Relaxed structures from a DFT study of a single Ru adatom at a B step (with a triangular microfacet), with Ge in every third site of its edge, of Ru(0001)

They can include metastable forms and reference structures, such as a clean host or a free molecule. Learned potentials proposed many of the starting structures, and made any amorphous part.

A clean slab (GeRu107, net moment 2.5 μB), relaxed in r2SCAN+rVV10 with the first 54 atoms held:
108
Lattice="8.0898 0 0 0 19.1606 0 0 0 24.7" pbc="T T F"
Ru 1.348 0.453 2
Ru 4.044 0.453 2
Ru 6.741 0.453 2
Ru 1.348 11.552 2.346
Ru 4.044 11.552 2.346
Ru 6.741 11.552 2.346
Ru -0.001 2.73 2.518
Ru 2.696 2.73 2.518
Ru 5.393 2.73 2.518
Ru -0.001 13.829 2.864
Ru 2.696 13.829 2.864
Ru 5.393 13.829 2.864
Ru 1.348 5.007 3.037
Ru 4.044 5.007 3.037
Ru 6.741 5.007 3.037
Ru 1.348 16.106 3.382
Ru 4.044 16.106 3.382
Ru 6.741 16.106 3.382
Ru -0.001 7.284 3.555
Ru 2.696 7.284 3.555
Ru 5.393 7.284 3.555
Ru -0.001 18.383 3.901
Ru 2.696 18.383 3.901
Ru 5.393 18.383 3.901
Ru 1.348 9.561 4.074
Ru 4.044 9.561 4.074
Ru 6.741 9.561 4.074
Ru 1.348 1.499 4.419
Ru 4.044 1.499 4.419
Ru 6.741 1.499 4.419
Ru -0.001 11.838 4.592
Ru 2.696 11.838 4.592
Ru 5.393 11.838 4.592
Ru -0.001 3.776 4.937
Ru 2.696 3.776 4.937
Ru 5.393 3.776 4.937
Ru 1.348 14.116 5.11
Ru 4.044 14.116 5.11
Ru 6.741 14.116 5.11
Ru 1.348 6.053 5.456
Ru 4.044 6.053 5.456
Ru 6.741 6.053 5.456
Ru -0.001 16.393 5.629
Ru 2.696 16.393 5.629
Ru 5.393 16.393 5.629
Ru -0.001 8.33 5.974
Ru 2.696 8.33 5.974
Ru 5.393 8.33 5.974
Ru 1.348 18.67 6.147
Ru 4.044 18.67 6.147
Ru 6.741 18.67 6.147
Ru 1.348 10.608 6.493
Ru 4.044 10.608 6.493
Ru 6.741 10.608 6.493
Ru 2.696 1.807 6.667
Ru 5.393 1.806 6.668
Ru 8.089 1.806 6.668
Ru 2.696 12.897 7.02
Ru 5.4 12.902 7.012
Ru 8.082 12.902 7.012
Ru 1.348 4.068 7.19
Ru 4.044 4.068 7.19
Ru 6.741 4.07 7.189
Ru 1.347 15.183 7.532
Ru 4.045 15.183 7.532
Ru 6.741 15.175 7.542
Ru 2.696 6.34 7.697
Ru 5.395 6.346 7.699
Ru 8.087 6.346 7.699
Ru 2.696 17.443 8.036
Ru 5.396 17.45 8.036
Ru 8.086 17.45 8.036
Ru 1.346 8.623 8.228
Ru 4.047 8.623 8.228
Ru 6.741 8.626 8.221
Ru 1.35 0.563 8.562
Ru 4.042 0.563 8.562
Ru 6.741 0.559 8.559
Ru 0.007 10.893 8.735
Ru 2.696 10.892 8.68
Ru 5.385 10.893 8.735
Ru 0.002 2.879 9.093
Ru 2.696 2.867 9.084
Ru 5.391 2.879 9.093
Ru 1.352 13.219 9.26
Ru 4.04 13.219 9.26
Ru 6.741 13.207 9.32
Ru 1.339 5.128 9.533
Ru 4.053 5.128 9.533
Ru 6.741 5.111 9.533
Ru 2.696 15.46 9.697
Ru 5.395 15.463 9.709
Ru 8.087 15.463 9.709
Ru 2.696 7.394 10.043
Ru 0.008 7.414 10.051
Ru 5.384 7.414 10.051
Ru 1.346 17.775 10.21
Ru 4.046 17.775 10.21
Ru 6.741 17.772 10.21
Ru 1.327 9.616 10.553
Ru 4.065 9.616 10.553
Ru 6.741 9.708 10.565
Ru 2.696 0.769 10.687
Ru 5.393 0.774 10.683
Ru 8.089 0.774 10.683
Ge 2.696 11.841 11.094
Ru 5.424 11.864 11.05
Ru 8.058 11.864 11.05

A clean slab (GeRu107), relaxed in PBEsol with the first 54 atoms held:
108
Lattice="8.0733 0 0 0 19.1215 0 0 0 24.6496" pbc="T T F"
Ru 1.345 0.452 1.996
Ru 4.036 0.452 1.996
Ru 6.727 0.452 1.996
Ru 1.345 11.528 2.341
Ru 4.036 11.528 2.341
Ru 6.727 11.528 2.341
Ru -0.001 2.725 2.513
Ru 2.691 2.725 2.513
Ru 5.382 2.725 2.513
Ru -0.001 13.8 2.858
Ru 2.691 13.8 2.858
Ru 5.382 13.8 2.858
Ru 1.345 4.997 3.03
Ru 4.036 4.997 3.03
Ru 6.727 4.997 3.03
Ru 1.345 16.073 3.375
Ru 4.036 16.073 3.375
Ru 6.727 16.073 3.375
Ru -0.001 7.269 3.548
Ru 2.691 7.269 3.548
Ru 5.382 7.269 3.548
Ru -0.001 18.345 3.893
Ru 2.691 18.345 3.893
Ru 5.382 18.345 3.893
Ru 1.345 9.542 4.065
Ru 4.036 9.542 4.065
Ru 6.727 9.542 4.065
Ru 1.345 1.496 4.41
Ru 4.036 1.496 4.41
Ru 6.727 1.496 4.41
Ru -0.001 11.814 4.582
Ru 2.691 11.814 4.582
Ru 5.382 11.814 4.582
Ru -0.001 3.769 4.927
Ru 2.691 3.769 4.927
Ru 5.382 3.769 4.927
Ru 1.345 14.087 5.1
Ru 4.036 14.087 5.1
Ru 6.727 14.087 5.1
Ru 1.345 6.041 5.445
Ru 4.036 6.041 5.445
Ru 6.727 6.041 5.445
Ru -0.001 16.359 5.617
Ru 2.691 16.359 5.617
Ru 5.382 16.359 5.617
Ru -0.001 8.313 5.962
Ru 2.691 8.313 5.962
Ru 5.382 8.313 5.962
Ru 1.345 18.632 6.134
Ru 4.036 18.632 6.134
Ru 6.727 18.632 6.134
Ru 1.345 10.586 6.479
Ru 4.036 10.586 6.479
Ru 6.727 10.586 6.479
Ru 2.691 1.802 6.655
Ru 5.383 1.801 6.655
Ru 8.072 1.801 6.655
Ru 2.691 12.868 7.006
Ru 5.388 12.874 6.998
Ru 8.066 12.874 6.998
Ru 1.345 4.059 7.178
Ru 4.036 4.059 7.178
Ru 6.727 4.061 7.177
Ru 1.344 15.149 7.519
Ru 4.037 15.149 7.519
Ru 6.727 15.142 7.529
Ru 2.691 6.326 7.682
Ru 5.384 6.331 7.684
Ru 8.071 6.331 7.684
Ru 2.691 17.405 8.02
Ru 5.385 17.412 8.02
Ru 8.07 17.412 8.02
Ru 1.344 8.605 8.212
Ru 4.037 8.605 8.212
Ru 6.727 8.605 8.205
Ru 1.347 0.562 8.544
Ru 4.034 0.562 8.544
Ru 6.727 0.558 8.54
Ru 0.007 10.869 8.719
Ru 2.691 10.868 8.665
Ru 5.374 10.869 8.719
Ru 0.001 2.869 9.078
Ru 2.691 2.858 9.071
Ru 5.38 2.869 9.078
Ru 1.349 13.189 9.245
Ru 4.032 13.189 9.245
Ru 6.727 13.177 9.299
Ru 1.337 5.118 9.516
Ru 4.045 5.118 9.516
Ru 6.727 5.104 9.517
Ru 2.691 15.428 9.681
Ru 5.384 15.432 9.693
Ru 8.071 15.432 9.693
Ru 0.007 7.395 10.032
Ru 2.691 7.374 10.026
Ru 5.374 7.395 10.032
Ru 1.344 17.733 10.189
Ru 4.037 17.733 10.189
Ru 6.727 17.73 10.189
Ru 1.324 9.593 10.535
Ru 4.058 9.593 10.535
Ru 6.727 9.679 10.544
Ru 2.691 0.761 10.663
Ru 5.383 0.766 10.66
Ru 8.072 0.766 10.66
Ru 5.416 11.833 11.029
Ru 8.038 11.833 11.029
Ge 2.691 11.813 11.078

A clean slab (GeRu107), relaxed in RPBE with the first 54 atoms held:
108
Lattice="8.2032 0 0 0 19.4292 0 0 0 25.0463" pbc="T T F"
Ru 1.367 0.46 2.028
Ru 4.101 0.46 2.028
Ru 6.835 0.46 2.028
Ru 1.367 11.714 2.379
Ru 4.101 11.714 2.379
Ru 6.835 11.714 2.379
Ru -0.001 2.769 2.554
Ru 2.734 2.769 2.554
Ru 5.468 2.769 2.554
Ru -0.001 14.023 2.904
Ru 2.734 14.023 2.904
Ru 5.468 14.023 2.904
Ru 1.367 5.077 3.079
Ru 4.101 5.077 3.079
Ru 6.835 5.077 3.079
Ru 1.367 16.331 3.43
Ru 4.101 16.331 3.43
Ru 6.835 16.331 3.43
Ru -0.001 7.386 3.605
Ru 2.734 7.386 3.605
Ru 5.468 7.386 3.605
Ru -0.001 18.64 3.955
Ru 2.734 18.64 3.955
Ru 5.468 18.64 3.955
Ru 1.367 9.695 4.131
Ru 4.101 9.695 4.131
Ru 6.835 9.695 4.131
Ru 1.367 1.52 4.481
Ru 4.101 1.52 4.481
Ru 6.835 1.52 4.481
Ru -0.001 12.005 4.656
Ru 2.734 12.005 4.656
Ru 5.468 12.005 4.656
Ru -0.001 3.829 5.007
Ru 2.734 3.829 5.007
Ru 5.468 3.829 5.007
Ru 1.367 14.313 5.182
Ru 4.101 14.313 5.182
Ru 6.835 14.313 5.182
Ru 1.367 6.138 5.532
Ru 4.101 6.138 5.532
Ru 6.835 6.138 5.532
Ru -0.001 16.622 5.707
Ru 2.734 16.622 5.707
Ru 5.468 16.622 5.707
Ru -0.001 8.447 6.058
Ru 2.734 8.447 6.058
Ru 5.468 8.447 6.058
Ru 1.367 18.931 6.233
Ru 4.101 18.931 6.233
Ru 6.835 18.931 6.233
Ru 1.367 10.756 6.584
Ru 4.101 10.756 6.584
Ru 6.835 10.756 6.584
Ru 2.734 1.831 6.759
Ru 5.469 1.83 6.76
Ru 8.202 1.83 6.76
Ru 2.734 13.076 7.117
Ru 5.476 13.083 7.107
Ru 8.196 13.083 7.107
Ru 1.367 4.125 7.291
Ru 4.101 4.125 7.291
Ru 6.835 4.128 7.29
Ru 1.366 15.395 7.638
Ru 4.102 15.395 7.638
Ru 6.835 15.386 7.647
Ru 2.734 6.43 7.804
Ru 5.471 6.434 7.806
Ru 8.201 6.434 7.806
Ru 2.734 17.686 8.147
Ru 5.472 17.694 8.147
Ru 8.199 17.694 8.147
Ru 1.365 8.744 8.345
Ru 4.103 8.744 8.345
Ru 6.835 8.745 8.337
Ru 1.369 0.572 8.684
Ru 4.099 0.572 8.684
Ru 6.835 0.568 8.68
Ru 2.734 11.043 8.802
Ru 0.008 11.045 8.859
Ru 5.46 11.045 8.859
Ru 0.001 2.917 9.213
Ru 2.734 2.905 9.205
Ru 5.466 2.917 9.213
Ru 1.37 13.402 9.385
Ru 4.098 13.402 9.385
Ru 6.835 13.39 9.448
Ru 1.357 5.201 9.662
Ru 4.111 5.201 9.662
Ru 6.835 5.185 9.662
Ru 2.734 15.676 9.829
Ru 5.47 15.679 9.841
Ru 8.201 15.679 9.841
Ru 0.008 7.517 10.189
Ru 2.734 7.498 10.182
Ru 5.459 7.517 10.189
Ru 1.365 18.021 10.348
Ru 4.102 18.021 10.348
Ru 6.835 18.018 10.349
Ru 1.345 9.748 10.7
Ru 4.122 9.748 10.7
Ru 6.835 9.841 10.711
Ru 2.734 0.769 10.838
Ru 5.469 0.775 10.833
Ru 8.202 0.775 10.833
Ru 5.505 12.026 11.206
Ru 8.166 12.026 11.206
Ge 2.734 12.009 11.26
